Computed properties of RbMgAs (P4/nmm)

This crystal was derived from RbMgP (P4/nmm; itself a constructed crystal) by replacing P by As.

We optimised the atoms and lattice with plane-wave r2SCAN in VASP, keeping the symmetry. We then ran the hybrid HSE06 (VASP) on the result.

Computing times, on virtual CPUs of a shared AMD EPYC server
Method | k-points | One run
r2SCAN (VASP) | 5×5×3 | not given
SCAN (GPAW) | 5×5×3 | 89 s on 2 CPUs
TASK (GPAW) | 5×5×3 | 58 s on 2 CPUs
CAM-B3LYP (VASP) | 3×3×2 | not given
HSE06 (VASP) | 3×3×2 | not given
One run is the wall time to compute the 6-atom cell from scratch, at fixed geometry with those k-points, plus any analysis of its bands, orbitals and charges, which differs between methods.

For the thermal conductivity, force constants were fitted to randomly displaced supercells, with k-meshes of their own, for the phonons' Boltzmann equation with three-phonon, four-phonon and isotope scattering. The crystal is perfect, ordered and at its 0 K volume, and conduction and scattering by electrons are left out. With r2SCAN or PBEsol, half of about 90 measured crystals came within a fifth and nine in ten within a factor of 2, not counting the softest and most anharmonic, for which no value is given. Where no program gave Born charges under r2SCAN, PBEsol's were used, which in eleven tests changed a value by up to 4%. A learned potential lacks long-range dipole forces, and is typically 10 to 25% from DFT.

The crystal is tetragonal (P4/nmm). Its primitive cell in fractional coordinates:
a, b, c = 4.603, 4.603, 8.115 Å; α, β, γ = 90°, 90°, 90°
Mg 0 0 0
Mg 0.5 0.5 0
As 0.5 0 0.8212
As 0 0.5 0.1788
Rb 0.5 0 0.3572
Rb 0 0.5 0.6428

Property | r2SCAN | HSE06
Band gap (eV) | 1.62 | 1.80
Formation energy (eV/atom) | −0.834 | n/a
Volume per atom (Å³) | 28.66 | n/a
Mean lattice thermal conductivity at 300 K (W/(m K)) | 3.33 | n/a

In r2SCAN the gap is indirect; the valence edge is mainly As p; the conduction edge is mainly As s and Rb s. CAM-B3LYP typically makes a semiconductor's gap 2.5 eV too wide. The hybrid CAM-B3LYP in the program VASP disagrees on the band gap, giving 4.30 eV. TASK in the program GPAW disagrees on the band gap, giving 3.32 eV.

At 0 K, r2SCAN finds no imaginary vibration at the zone centre.